Relaxed structures from a DFT study of a free-standing (011) film of 4 cation layers cut from polar orthorhombic (Pca21) ZrO2; polar axis c, bare, faces named by its polarization as cut

They can include metastable forms, forms that only their symmetry keeps from distorting, and reference structures, such as a clean host or a free molecule. Many lattices were held, and may come from another functional. Learned potentials proposed many of the starting structures, and made any amorphous part.

A film (16 O and 8 Zr atoms), relaxed in r2SCAN+rVV10:
24
Lattice="5.2732 0 0 0 7.1749 0 0 0 19.6" pbc="T T F"
O 1.72 1.577 6.978
O 4.546 1.577 7.033
O 1.72 5.165 6.978
O 4.546 5.164 7.033
Zr 0.571 3.37 7.399
Zr 0.57 6.958 7.4
Zr 3.154 1.577 8.479
Zr 3.154 5.165 8.479
O 2.022 3.371 8.784
O 2.022 6.958 8.785
O 4.546 3.369 8.951
O 4.546 6.958 8.951
O 3.433 1.576 10.651
O 3.433 5.163 10.651
O 0.684 1.576 10.817
O 0.684 5.163 10.818
Zr 4.826 3.369 11.123
Zr 4.826 6.957 11.123
Zr 2.137 1.576 12.201
Zr 2.137 5.163 12.202
O 0.988 3.369 12.622
O 3.435 3.37 12.57
O 0.988 6.957 12.622
O 3.436 6.955 12.57
